Relaxed surfaces of C5Ti6O2Li (R3m)

Miller indices refer to the conventional cell with roughly a = 3.0 Å, c = 52.2 Å. A slab's termination, or an adsorbate's site, needn't be the most stable one. Unless it was free, the lattice is the bulk crystal's, which may come from another functional.

A (0001) slab (10 C, 2 Li, 4 O and 12 Ti atoms), relaxed in r2SCAN with the first 14 atoms held:
28
Lattice="3.0428 0 0 0 5.2704 0 0 0 32.2967" pbc="T T F"
Ti 0 1.757 12.111
Ti 1.521 4.392 12.111
C 1.521 0.878 13.311
C 0 3.514 13.311
Ti 0 0 14.574
Ti 1.521 2.635 14.574
C 0 1.757 15.817
C 1.521 4.392 15.817
Ti 1.521 0.878 17.047
Ti 0 3.514 17.047
C 0 0 18.323
C 1.521 2.635 18.323
Ti 0 1.757 19.526
Ti 1.521 4.392 19.526
Li 0 0.04 7.591
O 1.521 4.471 8.416
O 0 1.699 8.526
Ti 0 3.478 9.593
Ti 1.521 0.898 9.659
C 1.521 2.65 10.78
C 0 5.254 10.801
C 0 3.53 20.837
C 1.521 0.864 20.858
Ti 0 0.036 22.046
Ti 1.521 2.615 21.98
O 0 1.814 23.112
O 1.521 4.313 23.223
Li 0 3.473 24.048

A (0001) slab (5 C, 1 Li, 2 O and 6 Ti atoms), relaxed in r2SCAN with the first 6 atoms held:
14
Lattice="3.0428 0 0 -1.5214 2.6352 0 0 0 30.4506" pbc="T T F"
Ti 0 1.757 12.111
C 1.521 0.878 13.311
Ti 0 0 14.574
C 0 1.757 15.817
Ti 1.521 0.878 17.047
C 0 0 18.323
Li 0 0 7.49
O 0 1.757 8.343
Ti 1.521 0.878 9.67
C 0 0 10.78
Ti 0 1.757 19.566
C 1.521 0.878 20.822
Ti 0 0 22.133
O 0 1.757 23.018
